Relaxed surfaces of BeKB3O6 (C2221)

Miller indices refer to the conventional cell with roughly a = 8.1 Å, b = 11.8 Å, c = 5.6 Å. A slab's termination, or an adsorbate's site, needn't be the most stable one. Unless it was free, the lattice is the bulk crystal's, which may come from another functional.

A (110) slab (12 B, 4 Be, 4 K and 24 O atoms), relaxed in r2SCAN:
44
Lattice="5.5934 0 0 0 7.0828 0 0 0 27.9944" pbc="T T F"
O 4.294 4.542 8.019
O 3.732 6.878 8.074
O 3.205 2.126 8.248
K 0.519 2.644 8.324
B 4.342 5.745 8.618
Be 3.265 3.623 8.658
B 3.707 0.993 8.757
O 2.262 4.247 9.609
O 5.019 5.866 9.823
O 4.313 1.046 10.015
B 4.852 6.973 10.634
B 1.738 4.35 10.831
O 1.043 3.257 11.358
O 1.914 5.463 11.64
O 5.124 6.976 11.917
K 2.811 1.419 12.218
B 0.54 3.251 12.678
B 1.234 5.564 12.844
Be 5.525 0.573 13.275
O 0.222 2.117 13.272
O 0.5 4.487 13.318
O 1.371 6.689 13.64
O 4.167 0.394 14.354
O 3.296 2.596 14.677
O 3.019 4.966 14.722
Be 2.728 6.51 14.719
B 4.03 1.519 15.15
B 3.337 3.832 15.317
K 0.014 5.664 15.776
O 2.327 0.107 16.077
O 4.711 1.62 16.354
O 3.839 3.825 16.636
B 4.535 2.732 17.163
B 2.056 0.109 17.361
O 1.517 6.037 17.98
O 2.222 1.216 18.172
O 5.059 2.836 18.385
B 0.91 6.09 19.238
Be 0.468 3.46 19.336
B 1.545 1.338 19.377
K 3.315 4.439 19.67
O 0.408 4.956 19.747
O 0.935 0.205 19.921
O 1.497 2.54 19.975

A (110) slab (18 B, 6 Be, 6 K and 36 O atoms), relaxed in r2SCAN:
66
Lattice="5.5934 0 0 0 7.0828 0 0 0 34.4731" pbc="T T F"
O 4.326 4.533 7.984
O 3.766 6.868 8.05
O 3.247 2.118 8.236
K 0.565 2.653 8.332
Be 3.313 3.612 8.647
B 4.385 5.735 8.582
B 3.753 0.982 8.735
O 2.336 4.237 9.624
O 5.081 5.854 9.777
O 4.372 1.03 9.988
B 4.912 6.953 10.598
B 1.806 4.326 10.843
O 1.103 3.23 11.354
O 1.976 5.431 11.664
O 5.178 6.942 11.882
K 2.825 1.34 12.18
B 0.584 3.215 12.668
B 1.277 5.527 12.858
Be 5.553 0.535 13.245
O 0.255 2.077 13.248
O 0.535 4.448 13.314
O 1.387 6.659 13.649
O 4.167 0.362 14.311
O 3.357 2.58 14.642
O 3.028 4.956 14.771
Be 2.733 6.51 14.76
B 4.094 1.495 15.1
B 3.437 3.809 15.284
K 0.013 5.696 15.724
O 2.343 0.144 16.118
O 4.82 1.558 16.277
O 4.057 3.786 16.55
B 4.7 2.663 17.112
B 1.903 0.199 17.361
O 1.26 6.159 17.924
O 2.023 1.304 18.196
O 5.14 2.718 18.355
K 2.809 4.25 18.749
B 0.641 6.136 19.189
B 1.298 1.367 19.373
Be 5.53 3.435 19.713
O 0.232 4.989 19.703
O 0.56 0.282 19.831
O 1.371 2.501 20.163
O 4.184 3.287 20.824
O 3.052 0.785 21.225
Be 2.756 2.327 21.229
O 3.331 5.497 21.16
B 4.073 4.418 21.615
B 3.38 6.73 21.805
K 0.028 1.523 22.293
O 2.381 3.003 22.592
O 4.773 4.514 22.809
O 3.899 6.715 23.119
B 4.603 5.619 23.63
B 2.115 2.992 23.875
O 1.575 1.832 24.485
O 2.285 4.091 24.696
O 5.132 5.708 24.85
B 0.956 1.88 25.738
Be 0.516 6.333 25.827
B 1.588 4.21 25.891
K 3.362 0.209 26.141
O 0.45 0.745 26.237
O 0.969 3.077 26.423
O 1.529 5.412 26.49
